Relaxed surfaces of La4IrCd6Sn6 (Im-3m)

Miller indices refer to the conventional cell with roughly a = 9.5 Å. A slab's termination, or an adsorbate's site, needn't be the most stable one. Unless it was free, the lattice is the bulk crystal's, which may come from another functional.

A (100) slab (18 Cd, 3 Ir, 12 La and 18 Sn atoms), relaxed in r2SCAN with the first 17 atoms held:
51
Lattice="9.4943 0 0 0 9.4943 0 0 0 27.8762" pbc="T T F"
Sn 4.747 4.747 12.567
Cd 4.747 0 12.936
La 2.374 2.374 12.936
La 7.121 2.374 12.936
Cd 0 4.747 12.936
La 2.374 7.121 12.936
La 7.121 7.121 12.936
Sn 0 0 13.304
Cd 2.374 0 15.309
Cd 7.121 0 15.309
Sn 4.747 2.005 15.309
Cd 0 2.374 15.309
Sn 2.005 4.747 15.309
Ir 4.747 4.747 15.309
Sn 7.489 4.747 15.309
Cd 0 7.121 15.309
Sn 4.747 7.489 15.309
Sn 0 0 7.656
Cd 4.747 0 8.274
La 2.215 2.215 8.252
La 7.279 2.215 8.252
Cd 0 4.747 8.274
La 2.215 7.279 8.252
La 7.279 7.279 8.252
Sn 4.747 4.747 8.356
Cd 4.747 2.446 10.45
Cd 2.446 4.747 10.45
Cd 7.048 4.747 10.45
Cd 4.747 7.048 10.45
Ir 0 0 10.594
Sn 2.734 0 10.609
Sn 6.76 0 10.609
Sn 0 2.734 10.609
Sn 0 6.76 10.609
Sn 0 0 17.086
Cd 4.747 0 17.624
Cd 0 4.747 17.624
La 2.402 2.402 17.72
La 7.093 2.402 17.72
La 2.402 7.093 17.72
La 7.093 7.093 17.72
Sn 4.747 4.747 18.341
Ir 0 0 19.634
Cd 4.747 1.992 20.065
Cd 1.992 4.747 20.065
Cd 7.502 4.747 20.065
Cd 4.747 7.502 20.065
Sn 2.569 0 20.187
Sn 6.925 0 20.187
Sn 0 2.569 20.187
Sn 0 6.925 20.187

A (111) slab (24 Cd, 4 Ir, 16 La and 24 Sn atoms), relaxed in r2SCAN with the first 34 atoms held:
68
Lattice="13.4269 0 0 6.7135 11.628 0 0 0 25.4453" pbc="T T F"
Sn 1.939 1.119 10.561
Sn 11.488 1.119 10.561
Sn 6.713 9.389 10.561
Cd 5.035 0.969 10.773
Cd 8.392 0.969 10.773
Cd 3.357 3.876 10.773
La 6.713 3.876 10.773
Cd 10.07 3.876 10.773
La 13.427 3.876 10.773
Cd 5.035 6.783 10.773
Cd 8.392 6.783 10.773
La 10.07 9.69 10.773
La 16.784 9.69 10.773
Sn 11.488 6.633 10.986
Sn 15.366 6.633 10.986
Sn 13.427 9.991 10.986
Ir 0 0 12.144
Sn 6.713 1.637 13.302
Sn 4.775 4.995 13.302
Sn 8.652 4.995 13.302
La 3.357 1.938 13.514
La 10.07 1.938 13.514
Cd 11.749 4.845 13.514
Cd 15.105 4.845 13.514
La 6.713 7.752 13.514
Cd 10.07 7.752 13.514
La 13.427 7.752 13.514
Cd 16.784 7.752 13.514
Cd 11.749 10.659 13.514
Cd 15.105 10.659 13.514
Sn 13.427 2.239 13.727
Sn 8.652 10.509 13.727
Sn 18.202 10.509 13.727
Ir 6.713 3.876 14.885
Sn 13.427 5.787 7.64
Sn 11.725 8.734 7.64
Sn 15.128 8.734 7.64
Cd 11.843 2.979 8.017
Cd 15.011 2.979 8.017
La 10.123 5.845 8
La 16.731 5.845 8
Cd 8.502 8.767 8.017
Cd 18.352 8.767 8.017
Cd 10.085 11.51 8.017
Cd 16.768 11.51 8.017
La 13.427 11.567 8
Sn 4.647 2.683 8.16
Sn 8.78 2.683 8.16
Sn 6.713 6.262 8.16
La 0 0 8.297
Ir 13.427 7.752 9.638
La 0 0 15.998
La 6.713 0.049 16.303
Cd 3.408 0.199 16.298
Cd 10.018 0.199 16.298
Cd 1.877 2.852 16.298
Cd 11.55 2.852 16.298
Sn 13.427 5.172 16.271
La 3.399 5.789 16.303
La 10.028 5.789 16.303
Ir 13.427 7.752 16.268
Cd 5.182 8.577 16.298
Cd 8.245 8.577 16.298
Sn 11.192 9.042 16.271
Sn 15.661 9.042 16.271
Sn 5.012 2.894 16.791
Sn 8.415 2.894 16.791
Sn 6.713 5.841 16.791

A (321) slab (30 Cd, 5 Ir, 20 La and 30 Sn atoms), relaxed in r2SCAN with the first 29 atoms held:
85
Lattice="8.2223 0 0 -2.7408 20.51 0 0 0 28.7211" pbc="T T F"
Sn 3.898 12.143 12.162
Cd 1.37 1.831 12.457
Cd 6.852 6.959 12.457
Sn 1.158 16.929 12.556
Sn -1.158 10.028 12.895
La 1.37 5.127 13.092
La 4.111 15.382 13.092
Sn 3.898 0.227 13.289
Sn -1.158 13.835 13.628
Cd 4.111 3.296 13.726
Cd 1.37 8.424 13.726
Sn 4.324 18.622 14.022
La 6.852 1.465 14.361
Cd 4.111 6.592 14.361
La 1.37 11.72 14.361
Ir 5.482 11.72 14.361
Cd -1.37 16.847 14.361
Sn 6.639 4.818 14.7
Cd 1.37 15.016 14.995
Cd -1.37 20.144 14.995
Sn 3.898 9.604 15.093
Sn 1.583 2.703 15.432
La 6.852 8.057 15.629
La 1.37 18.312 15.629
Sn 3.898 13.412 15.826
Sn 1.583 6.51 16.165
Cd 4.111 1.099 16.264
Cd 4.111 16.481 16.264
Sn -1.158 11.297 16.559
Sn 5.595 9.274 7.943
La 1.236 9.489 7.931
La 3.833 19.782 8.364
Cd 6.943 2.579 8.563
Cd -1.504 18.106 8.596
Sn 3.27 5.607 8.791
Sn 1.458 12.894 8.79
Ir 3.28 8.288 9.001
La 6.606 5.963 9.165
Cd 3.855 11.2 9.176
Cd 1.233 0.801 9.252
La 1.341 16.295 9.341
Sn 0.974 19.551 9.596
Sn 1.086 3.846 9.77
Cd 3.95 14.229 9.919
Cd -1.046 9.066 10.212
Sn 4.241 17.301 10.326
La 4.12 2.232 10.432
Sn 1.271 7.382 10.623
La -1.442 12.351 10.582
Cd -1.483 15.658 10.901
Cd 1.393 10.733 11.108
Sn 7.007 0.676 11.169
Sn 4.425 5.387 11.563
La 4.152 8.802 11.718
Cd 1.304 13.908 11.73
Cd 6.898 3.658 11.793
La -1.437 19.013 11.811
Ir 2.704 19.047 11.895
Ir 0.091 4.409 16.781
La 4.068 4.414 16.893
Cd 1.414 9.507 16.934
La -1.389 14.612 16.856
Cd 4.001 19.81 16.914
Sn -1.72 18.047 17.069
Cd 1.474 12.848 17.598
Sn 6.678 2.444 17.724
Cd 4.25 7.725 17.813
La 1.314 0.785 18.131
La 4.21 11.028 18.063
Sn 1.596 15.905 18.176
Sn 6.73 5.95 18.452
Cd -1.224 9.159 18.748
Cd 4.107 14.42 18.751
Sn 1.503 19.528 18.959
Ir -0.336 17.47 19.14
Cd 4.082 2.084 19.28
Sn 1.267 3.863 19.306
La 1.352 7.119 19.397
Cd -0.696 12.58 19.506
La 4.355 17.607 19.531
Sn 1.307 10.419 19.769
Cd 6.82 0.344 19.873
Cd 4.192 5.218 19.92
Sn -1.513 15.305 20.193
Sn -1.043 19.336 20.806

A (210) slab (30 Cd, 5 Ir, 20 La and 30 Sn atoms), relaxed in r2SCAN with the first 34 atoms held:
85
Lattice="9.4943 0 0 0 21.2298 0 0 0 27.3164" pbc="T T F"
Sn 0 18.21 11.736
Sn 2.005 2.123 12.066
Ir 4.747 2.123 12.066
Sn 7.489 2.123 12.066
Cd 4.747 7.43 12.066
Cd 2.374 12.738 12.066
Cd 7.121 12.738 12.066
Cd 4.747 18.045 12.066
Sn 0 7.266 12.395
Sn 0 14.531 12.963
Cd 0 4.246 13.127
La 2.374 9.553 13.127
La 7.121 9.553 13.127
Cd 4.747 14.861 13.127
La 2.374 20.168 13.127
La 7.121 20.168 13.127
Sn 4.747 4.575 13.292
Sn 4.747 11.841 13.859
Cd 0 1.061 14.189
Cd 2.374 6.369 14.189
Cd 7.121 6.369 14.189
Cd 0 11.676 14.189
Ir 0 16.984 14.189
Sn 2.742 16.984 14.189
Sn 6.752 16.984 14.189
Sn 4.747 0.897 14.518
Sn 4.747 8.162 15.086
La 2.374 3.184 15.25
La 7.121 3.184 15.25
Cd 0 8.492 15.25
La 2.374 13.799 15.25
La 7.121 13.799 15.25
Cd 4.747 19.107 15.25
Sn 0 19.436 15.415
Cd 4.749 20.057 7.839
Sn 0.005 20.402 8.152
Cd 0.003 17.29 8.819
La 2.61 1.214 8.994
La 6.88 1.219 8.987
La 7.183 11.564 8.993
Cd 4.616 6.661 9.12
Sn 4.756 17.288 9.205
Sn 4.755 3.587 9.441
Cd 2.331 19.122 9.682
Cd 7.17 19.132 9.666
Sn 6.761 8.494 9.81
Cd 9.482 3.066 9.939
Sn 2.429 8.517 9.933
Cd 9.404 13.878 9.87
Sn 4.814 13.568 10.196
Ir 9.332 8.69 10.322
Cd 4.594 10.509 10.796
La 7.135 5.296 10.917
Sn 4.748 20.87 10.911
Cd 9.489 0.003 10.969
La 2.353 5.214 10.976
Sn 0.149 11.128 11.01
La 2.342 15.938 11.032
La 7.192 15.957 11.04
Sn 9.442 5.569 15.935
Cd 4.838 5.385 16.033
Ir 4.777 10.607 16.103
Cd 4.745 15.916 16.233
Sn 7.427 10.549 16.438
Sn 2.147 10.434 16.522
Cd 2.503 21.133 16.494
Cd 7.017 0.037 16.567
Sn 9.49 15.419 16.987
Cd 0.057 12.38 17.19
Sn 0.305 1.739 17.315
La 2.117 17.869 17.301
La 7.362 17.886 17.289
La 2.451 7.163 17.433
Cd 4.643 1.836 17.461
La 6.961 7.458 17.502
Ir 7.342 4.82 17.644
Sn 4.765 12.793 17.561
Sn 4.793 19.903 18.21
Cd 2.779 14.752 18.392
Cd 6.713 14.786 18.394
Cd 9.412 20.266 18.516
Sn 0.495 4.51 18.564
Sn 4.737 4.599 18.684
Sn 4.737 16.929 19.128
La 7.329 2.603 19.224

A (332) slab (36 Cd, 6 Ir, 24 La and 36 Sn atoms), relaxed in r2SCAN with the first 37 atoms held:
102
Lattice="13.4269 0 0 0 15.7445 0 0 0 27.4361" pbc="T T F"
Sn 6.713 15.362 11.519
Cd 1.678 12.166 11.868
Cd 11.749 12.166 11.868
Sn 4.775 12.055 12.104
Sn 8.652 12.055 12.104
Ir 0 1.431 12.374
La 0 9.304 12.374
Cd 3.357 9.304 12.374
La 6.713 9.304 12.374
Cd 10.07 9.304 12.374
Sn 4.775 6.552 12.645
Sn 8.652 6.552 12.645
Cd 1.678 6.441 12.88
Cd 11.749 6.441 12.88
Sn 6.713 3.245 13.229
La 3.357 3.578 13.387
La 10.07 3.578 13.387
Sn 0 3.912 13.544
Cd 5.035 0.716 13.893
Cd 8.392 0.716 13.893
Sn 1.939 0.605 14.128
Sn 11.488 0.605 14.128
Ir 6.713 5.725 14.399
La 0 13.597 14.399
Cd 3.357 13.597 14.399
La 6.713 13.597 14.399
Cd 10.07 13.597 14.399
Sn 1.939 10.846 14.669
Sn 11.488 10.846 14.669
Cd 5.035 10.735 14.905
Cd 8.392 10.735 14.905
Sn 0 7.539 15.254
La 3.357 7.872 15.411
La 10.07 7.872 15.411
Sn 6.713 8.205 15.568
Cd 1.678 5.01 15.917
Cd 11.749 5.01 15.917
Cd 2.044 3.378 7.734
Cd 11.383 3.378 7.734
Sn 5.154 3.295 8.101
Sn 8.272 3.295 8.101
Cd 3.344 0.613 8.218
Cd 10.083 0.613 8.218
La 6.713 0.36 8.342
Sn 4.918 13.445 8.427
Sn 8.508 13.445 8.427
La 0 0.949 8.657
Cd 1.737 13.698 8.739
Cd 11.69 13.698 8.739
Sn 6.713 10.71 8.896
Sn 0 11.343 9.227
La 3.328 10.735 9.28
La 10.099 10.735 9.28
Ir 0 8.815 9.661
Cd 5.17 8.029 9.792
Cd 8.257 8.029 9.792
Sn 2.232 7.577 9.855
Sn 11.195 7.577 9.855
Cd 3.415 4.921 10.195
Cd 10.012 4.921 10.195
La 0 4.927 10.252
La 6.713 5.051 10.549
Ir 6.713 12.923 10.56
Sn 2.012 2.266 10.746
Sn 11.415 2.266 10.746
Cd 5.042 2.109 10.829
Cd 8.385 2.109 10.829
Sn 0 14.683 11.262
La 3.383 15 11.283
La 10.044 15 11.283
Sn 4.728 4.876 16.074
Sn 8.699 4.876 16.074
La 0 2.108 16.153
Ir 0 9.964 16.192
La 6.713 2.194 16.427
Cd 3.328 2.213 16.46
Cd 10.099 2.213 16.46
Sn 4.606 15.155 16.667
Sn 8.82 15.155 16.667
Cd 1.493 14.938 17.111
Cd 11.934 14.938 17.111
Sn 6.713 11.864 17.519
La 3.324 12.166 17.483
La 10.103 12.166 17.483
Sn 0 12.2 17.84
Cd 4.99 9.316 17.932
Cd 8.437 9.316 17.932
Ir 6.713 14.481 17.987
La 6.713 6.35 18.11
Sn 1.729 9.363 18.327
Sn 11.698 9.363 18.327
La 0 6.551 18.437
Cd 3.419 6.497 18.556
Cd 10.008 6.497 18.556
Sn 1.754 3.601 18.827
Sn 11.673 3.601 18.827
Cd 4.934 3.643 18.982
Cd 8.493 3.643 18.982
Sn 0 0.955 19.319
La 3.354 0.7 19.405
La 10.073 0.7 19.405
Sn 6.713 0.89 19.537

A (332) slab (36 Cd, 6 Ir, 24 La and 36 Sn atoms), relaxed in r2SCAN with the first 36 atoms held:
102
Lattice="13.4269 0 0 0 15.7445 0 0 0 27.7851" pbc="T T F"
Sn 1.939 7.761 11.868
Sn 11.488 7.761 11.868
La 0 5.01 12.139
Cd 3.357 5.01 12.139
La 6.713 5.01 12.139
Cd 10.07 5.01 12.139
Ir 6.713 12.882 12.139
Sn 1.939 2.258 12.409
Sn 11.488 2.258 12.409
Cd 5.035 2.147 12.645
Cd 8.392 2.147 12.645
Sn 0 14.696 12.994
La 3.357 15.029 13.151
La 10.07 15.029 13.151
Sn 6.713 15.362 13.308
Cd 1.678 12.166 13.657
Cd 11.749 12.166 13.657
Sn 4.775 12.055 13.893
Sn 8.652 12.055 13.893
Ir 0 1.431 14.163
La 0 9.304 14.163
Cd 3.357 9.304 14.163
La 6.713 9.304 14.163
Cd 10.07 9.304 14.163
Sn 4.775 6.552 14.433
Sn 8.652 6.552 14.433
Cd 1.678 6.441 14.669
Cd 11.749 6.441 14.669
Sn 6.713 3.245 15.018
La 3.357 3.578 15.175
La 10.07 3.578 15.175
Sn 0 3.912 15.332
Cd 5.035 0.716 15.681
Cd 8.392 0.716 15.681
Sn 1.939 0.605 15.917
Sn 11.488 0.605 15.917
Cd 9.983 11.402 7.73
Sn 1.534 14.694 7.978
La 13.355 11.904 8.145
Sn 11.819 9.016 8.174
Sn 1.71 9.235 8.209
Cd 3.254 12.215 8.171
La 6.723 12.309 8.438
Cd 4.872 9.451 8.466
Cd 8.237 9.289 8.611
Sn 13.403 6.423 8.749
Sn 6.58 6.99 9.018
La 9.978 6.447 9.059
La 3.305 6.452 9.072
Ir 6.72 4.467 9.437
Cd 1.522 3.668 9.503
Cd 11.894 3.774 9.532
Sn 8.986 3.275 9.558
Sn 4.457 3.276 9.656
Cd 3.284 0.573 9.784
La 6.699 0.708 10.123
Cd 10.037 0.666 10.199
La 13.425 0.755 10.267
Ir 0.016 8.718 10.399
Sn 8.674 13.748 10.366
Sn 4.729 13.769 10.415
Cd 11.695 13.659 10.48
Cd 1.62 13.568 10.672
Sn 6.694 10.409 11.045
La 10.095 10.744 11.04
La 3.316 10.724 11.101
Sn 13.402 11.153 11.376
Cd 5.026 7.906 11.624
Cd 8.386 7.933 11.633
Ir 6.735 5.659 16.021
La 6.7 13.585 15.962
La 0 13.652 16.195
Cd 3.383 13.683 16.258
Cd 10.033 13.702 16.266
Sn 2.021 10.878 16.428
Sn 11.358 10.899 16.378
Cd 5.122 10.74 16.733
Cd 8.28 10.762 16.718
Sn 13.378 7.593 17.245
La 9.935 7.842 17.212
La 3.292 7.941 17.345
Sn 6.61 7.951 17.462
Cd 1.707 5.018 17.694
Cd 11.682 5.042 17.732
Ir 13.346 10.317 17.947
La 13.417 2.097 17.956
Sn 4.901 5.036 18.078
Sn 8.515 4.952 18.085
La 6.694 2.231 18.216
Cd 10.101 2.146 18.301
Cd 3.32 2.169 18.276
Sn 4.904 15.096 18.643
Sn 8.497 15.062 18.649
Cd 1.775 15.107 18.766
Cd 11.65 15.113 18.786
Sn 6.734 12.252 19.105
La 3.274 12.102 19.215
La 10.179 12.083 19.23
Sn 0.013 12.615 19.425
Cd 8.27 9.464 19.5
Cd 5.155 9.479 19.646
Sn 11.97 8.963 19.657

A (211) slab (18 Cd, 3 Ir, 12 La and 18 Sn atoms), relaxed in r2SCAN with the first 22 atoms held:
51
Lattice="8.2223 0 0 0 13.4269 0 0 0 26.7502" pbc="T T F"
Cd 4.111 5.035 11.028
Cd 4.111 8.392 11.028
Sn 3.898 1.939 11.178
Sn 3.898 11.488 11.178
Sn 6.639 6.713 11.696
La 6.852 3.357 11.997
La 6.852 10.07 11.997
Sn 7.065 0 12.298
Sn 1.583 4.775 12.815
Sn 1.583 8.652 12.815
Cd 1.37 1.678 12.966
Cd 1.37 11.749 12.966
La 4.111 0 13.935
Cd 4.111 3.357 13.935
Ir 0 6.713 13.935
La 4.111 6.713 13.935
Cd 4.111 10.07 13.935
Cd 6.852 1.678 14.904
Cd 6.852 11.749 14.904
Sn 6.639 4.775 15.054
Sn 6.639 8.652 15.054
Sn 1.158 0 15.572
Sn 4.593 0 7.725
La 4.144 3.2 8.194
La 4.144 10.227 8.194
Sn 4.335 6.713 8.372
Sn 7.009 1.668 8.745
Sn 7.009 11.759 8.745
Cd 6.772 4.987 9.1
Cd 6.772 8.439 9.1
Cd 1.247 3.416 9.792
Cd 1.247 10.011 9.792
La 1.497 0 9.907
La 1.339 6.713 10.209
Ir 5.41 0 10.35
La 1.378 3.435 15.859
La 1.378 9.992 15.859
Sn 1.733 6.713 16.101
Sn 4.355 1.851 16.979
Cd 4.243 4.998 17
Cd 4.243 8.429 17
Sn 4.355 11.576 16.979
La 7.137 6.713 17.583
Ir 2.538 0 17.712
Cd 6.894 3.307 17.78
Cd 6.894 10.12 17.78
La 7.148 0 17.96
Cd 1.613 5.164 18.866
Cd 1.613 8.262 18.866
Sn 1.453 2.099 18.957
Sn 1.453 11.328 18.957

A (110) slab (24 Cd, 4 Ir, 16 La and 24 Sn atoms), relaxed in r2SCAN with the first 26 atoms held:
68
Lattice="9.4943 0 0 0 13.4269 0 0 0 29.0669" pbc="T T F"
Sn 2.005 0 12.855
Ir 4.747 0 12.855
Sn 7.489 0 12.855
La 2.374 3.357 12.855
La 7.121 3.357 12.855
Ir 0 6.713 12.855
Sn 2.742 6.713 12.855
Sn 6.752 6.713 12.855
La 2.374 10.07 12.855
La 7.121 10.07 12.855
Cd 0 1.678 14.533
Cd 4.747 5.035 14.533
Cd 4.747 8.392 14.533
Cd 0 11.749 14.533
Sn 4.747 1.939 14.794
Sn 0 4.775 14.794
Sn 0 8.652 14.794
Sn 4.747 11.488 14.794
La 2.374 0 16.212
La 7.121 0 16.212
Cd 2.374 3.357 16.212
Cd 7.121 3.357 16.212
La 2.374 6.713 16.212
La 7.121 6.713 16.212
Cd 2.374 10.07 16.212
Cd 7.121 10.07 16.212
Cd 4.747 1.933 7.833
Cd 4.747 11.494 7.833
Sn 0 1.546 8.233
Sn 4.747 4.976 8.206
Sn 4.747 8.451 8.206
Sn 0 11.88 8.233
Cd 2.286 3.329 9.294
Cd 7.208 3.329 9.294
Cd 2.286 10.098 9.294
Cd 7.208 10.098 9.294
La 2.266 6.713 9.644
La 7.228 6.713 9.644
La 2.618 0 9.664
La 6.876 0 9.664
Sn 0 4.695 10.853
Sn 0 8.732 10.853
Sn 4.747 2.081 11.007
Sn 4.747 11.346 11.007
Cd 0 1.646 11.213
Cd 4.747 5.066 11.204
Cd 4.747 8.361 11.204
Cd 0 11.781 11.213
Sn 0 2.075 17.558
Sn 0 11.352 17.558
Sn 4.747 4.556 17.679
Sn 4.747 8.871 17.679
Cd 0 5.164 17.957
Cd 0 8.263 17.957
Cd 4.747 1.523 18.164
Cd 4.747 11.904 18.164
Ir 0 0 19.052
Ir 4.747 6.713 19.055
La 2.252 3.282 19.606
La 7.242 3.282 19.606
La 2.252 10.145 19.606
La 7.242 10.145 19.606
Sn 2.567 0 19.658
Sn 6.927 0 19.658
Sn 2.216 6.713 19.672
Sn 7.279 6.713 19.672
Cd 0 5.13 21.109
Cd 0 8.297 21.109

A (431) slab (36 Cd, 6 Ir, 24 La and 36 Sn atoms), relaxed in r2SCAN with the first 38 atoms held:
102
Lattice="8.2223 0 0 2.7408 27.9504 0 0 0 26.8119" pbc="T T F"
La 6.852 0.538 11.544
Cd 1.37 7.525 11.544
La 4.111 14.513 11.544
Cd 6.852 21.5 11.544
Sn 7.065 12.923 11.937
Cd 4.111 5.644 12.009
Cd 4.111 26.607 12.009
Sn 6.639 3.846 12.186
Sn 9.38 19.828 12.226
La 1.37 10.75 12.475
Ir 5.482 10.75 12.475
La 6.852 24.725 12.475
Sn 1.583 1.673 12.724
Sn 4.324 17.654 12.764
Cd 6.852 15.856 12.94
Cd 9.593 22.844 12.94
Sn 3.898 8.577 13.013
Cd 4.111 0 13.406
La 6.852 6.988 13.406
Cd 1.37 13.975 13.406
La 4.111 20.963 13.406
Sn 1.583 5.398 13.799
Cd 6.852 19.081 13.871
Cd 9.593 26.069 13.871
Sn 3.898 24.271 14.048
Sn 3.898 12.302 14.088
La 4.111 3.225 14.337
Ir 8.222 3.225 14.337
La 9.593 17.2 14.337
Sn 7.065 10.129 14.626
Sn 7.065 22.098 14.586
Cd 1.37 8.331 14.802
Cd 4.111 15.319 14.802
Sn 6.639 1.052 14.875
Cd 4.111 6.45 15.268
La 6.852 13.438 15.268
Cd 9.593 20.425 15.268
La 4.111 27.413 15.268
La 4.465 0.922 7.817
Sn 7.551 0.411 7.966
Cd 4.338 22.717 8.035
Cd 4.464 14.245 8.323
Sn 1.886 18.86 8.39
Cd 6.784 21.073 8.57
Sn 1.316 6.883 8.668
La 4.015 25.858 8.737
Sn 7.06 24.263 8.836
Sn 4.193 17.101 8.92
Ir 8.417 26.585 8.93
Sn 4.147 4.829 8.969
La 6.607 11.632 9.049
Cd 6.614 3.027 9.229
Cd 1.29 9.881 9.22
Cd 7.165 14.869 9.393
La 9.683 22.028 9.602
Cd 1.515 1.108 9.739
Cd 1.323 13.096 9.749
La 4.155 8.192 9.77
Cd 6.822 6.106 9.891
Sn 4.227 20.184 9.943
Sn 3.74 11.388 10.263
La 7.034 18.266 10.451
Sn 6.544 27.359 10.549
La 1.295 4.294 10.747
Sn 9.82 25.163 10.843
Cd 4.079 2.47 10.931
Sn 7.082 9.07 10.866
Ir 2.566 18.133 10.917
Sn 9.36 15.954 11.036
Cd 4.245 23.36 11.052
Sn 7.122 25.957 15.582
Cd 1.466 11.578 15.826
Sn 6.455 16.809 15.76
Cd 3.921 18.625 15.811
Sn 6.606 4.88 15.931
Ir 5.619 23.809 15.991
La 4.224 9.734 16.06
La 9.467 23.693 16.269
Sn 1.736 2.566 16.527
Sn 1.647 14.481 16.635
Sn 4.052 21.698 16.848
Cd 6.878 7.863 16.855
La 1.293 5.732 17.006
Cd 4.195 0.833 17.113
Cd 4.159 13.029 17.128
La 6.843 19.677 17.245
Cd 9.546 27.004 17.398
Cd 4.173 4.106 17.591
Ir 7.994 15.964 17.596
Sn 1.372 9.006 17.723
Cd 7.445 11.19 17.746
La 7.073 2.33 17.777
Sn 9.687 17.976 17.799
Sn 3.829 24.882 17.897
Sn 4.088 7.147 18.14
La 4.307 16.164 18.156
Cd 9.657 20.998 18.228
Sn 6.757 22.742 18.315
Cd 1.331 -0.003 18.435
Sn 6.725 13.926 18.673
La 6.723 25.847 18.759
Cd 4.024 19.337 18.897

A (411) slab (30 Cd, 5 Ir, 20 La and 30 Sn atoms), relaxed in r2SCAN with the first 30 atoms held:
85
Lattice="13.4269 0 0 -6.7135 14.2414 0 0 0 26.617" pbc="T T F"
Cd -3.357 7.121 11.524
La 0 7.121 11.524
Cd 3.357 7.121 11.524
La 6.713 7.121 11.524
Sn 4.775 1.337 11.997
Sn 8.652 1.337 11.997
Cd 1.678 1.582 12.084
Cd 11.749 1.582 12.084
Sn 0 10.408 12.296
Ir 6.713 3.165 12.643
La -3.357 10.285 12.643
La 3.357 10.285 12.643
Sn 6.713 10.163 12.99
Cd -1.678 4.747 13.202
Cd 1.678 4.747 13.202
Sn 4.775 4.993 13.289
Sn 8.652 4.993 13.289
Cd -3.357 13.45 13.762
La 0 13.45 13.762
Cd 3.357 13.45 13.762
La 6.713 13.45 13.762
Sn -1.939 7.666 14.235
Sn 1.939 7.666 14.235
Cd 5.035 7.912 14.321
Cd 8.392 7.912 14.321
Sn 0 2.496 14.533
La 3.357 2.374 14.881
La 10.07 2.374 14.881
Ir 0 9.494 14.881
Sn 6.713 2.251 15.228
Sn 6.713 11.326 7.832
La -3.506 11.896 8.21
La 3.506 11.896 8.21
Sn 0 11.83 8.394
Sn -2.184 6.808 8.747
Sn 2.184 6.808 8.747
Cd 5.048 6.544 8.828
Cd 8.379 6.544 8.828
La 0 0.181 9.228
Cd 3.365 0.754 9.314
Cd 10.061 0.754 9.314
Ir 0 5.609 9.329
La 6.713 0.992 9.37
Sn 4.986 9.398 9.608
Sn 8.44 9.398 9.608
Cd -1.665 9.586 9.682
Cd 1.665 9.586 9.682
Sn 6.713 4.17 9.799
Sn 0 3.279 10.328
La 3.423 3.968 10.315
La 10.004 3.968 10.315
Ir 6.713 11.295 10.637
Cd -1.59 12.66 10.863
Cd 1.59 12.66 10.863
Sn -4.659 12.905 11.136
Sn 4.659 12.905 11.136
Sn -1.96 11.329 15.434
Sn 1.96 11.329 15.434
Cd -5.081 11.07 15.466
Cd 5.081 11.07 15.466
La 6.713 5.441 15.924
Cd 3.325 5.536 15.92
Cd 10.102 5.536 15.92
La 0 5.498 15.975
Sn -4.689 14.081 16.652
Sn 4.689 14.081 16.652
Cd 5.128 0.053 16.76
Cd 8.299 0.053 16.76
Ir 0 1.534 16.886
La -3.224 8.767 17.114
La 3.224 8.767 17.114
Sn 6.713 8.792 17.082
Cd 4.791 3.32 17.72
Cd 8.636 3.32 17.72
Sn 0 8.364 17.688
Sn 1.838 3.173 17.889
Sn 11.589 3.173 17.889
La 0 11.493 17.99
Cd -3.349 11.925 18.166
Cd 3.349 11.925 18.166
La 6.713 12.038 18.201
Sn 4.826 6.242 18.483
Sn 8.6 6.242 18.483
Cd -1.86 6.025 18.603
Cd 1.86 6.025 18.603

A (332) slab (36 Cd, 6 Ir, 24 La and 36 Sn atoms), relaxed in r2SCAN with the first 38 atoms held:
102
Lattice="13.4269 0 0 0 15.7445 0 0 0 28.0993" pbc="T T F"
Sn 0 14.696 11.868
La 3.357 15.029 12.025
La 10.07 15.029 12.025
Sn 6.713 15.362 12.183
Cd 1.678 12.166 12.532
Cd 11.749 12.166 12.532
Sn 4.775 12.055 12.767
Sn 8.652 12.055 12.767
Ir 0 1.431 13.038
La 0 9.304 13.038
Cd 3.357 9.304 13.038
La 6.713 9.304 13.038
Cd 10.07 9.304 13.038
Sn 4.775 6.552 13.308
Sn 8.652 6.552 13.308
Cd 1.678 6.441 13.544
Cd 11.749 6.441 13.544
Sn 6.713 3.245 13.893
La 3.357 3.578 14.05
La 10.07 3.578 14.05
Sn 0 3.912 14.207
Cd 5.035 0.716 14.556
Cd 8.392 0.716 14.556
Sn 1.939 0.605 14.791
Sn 11.488 0.605 14.791
Ir 6.713 5.725 15.062
La 0 13.597 15.062
Cd 3.357 13.597 15.062
La 6.713 13.597 15.062
Cd 10.07 13.597 15.062
Sn 1.939 10.846 15.332
Sn 11.488 10.846 15.332
Cd 5.035 10.735 15.568
Cd 8.392 10.735 15.568
Sn 0 7.539 15.917
La 3.357 7.872 16.074
La 10.07 7.872 16.074
Sn 6.713 8.205 16.231
Sn 0 6.467 8.015
La 10.155 6.501 8.08
Cd 1.941 4.2 8.53
Sn 8.667 3.479 8.576
Cd 11.694 3.717 8.629
Sn 4.766 3.251 8.745
Cd 3.39 0.541 8.97
La 6.75 0.588 8.977
Cd 10.107 0.691 8.987
Sn 4.993 13.515 9.118
Sn 8.444 13.525 9.12
La 0.064 0.912 9.312
Cd 1.734 13.652 9.431
Cd 11.673 13.684 9.427
Ir 13.341 8.575 9.588
Sn 6.675 10.73 9.59
La 3.33 10.752 9.937
Sn 13.388 11.186 9.865
La 10.032 10.748 9.958
Cd 8.059 7.968 10.143
Cd 5.077 7.963 10.479
Sn 2.096 7.715 10.65
Sn 11.245 7.765 10.823
Cd 10.012 4.993 11.01
Cd 3.42 5.057 10.977
La 6.723 5.03 11.09
La 13.409 4.975 11.08
Ir 6.723 12.931 11.26
Cd 8.405 2.177 11.426
Sn 2.034 2.301 11.355
Sn 11.454 2.279 11.376
Cd 5.072 2.114 11.522
Cd 11.786 5.042 16.577
Sn 4.74 4.877 16.724
Sn 8.748 4.856 16.744
Cd 1.692 4.98 16.673
Ir 0.009 9.97 16.84
La 0.009 2.127 17.009
La 6.696 2.182 17.02
Cd 10.134 2.1 17.122
Cd 3.298 2.164 17.089
Sn 4.532 15.136 17.276
Sn 8.809 15.186 17.449
Cd 11.79 14.938 17.62
Cd 1.346 14.933 17.956
La 3.318 12.153 18.142
Sn 6.674 11.715 18.234
La 10.043 12.149 18.162
Sn 13.389 12.171 18.51
Ir 6.628 14.326 18.512
Cd 4.959 9.217 18.672
Cd 8.448 9.249 18.669
La 6.777 6.245 18.788
Sn 1.731 9.376 18.98
Sn 11.706 9.386 18.982
Cd 3.394 6.465 19.113
La 0.037 6.569 19.122
Cd 10.104 6.615 19.13
Sn 11.479 3.906 19.354
Cd 4.981 3.44 19.47
Sn 1.953 3.678 19.523
Cd 8.654 2.957 19.569
La 3.441 0.656 20.019
Sn 6.714 0.69 20.084
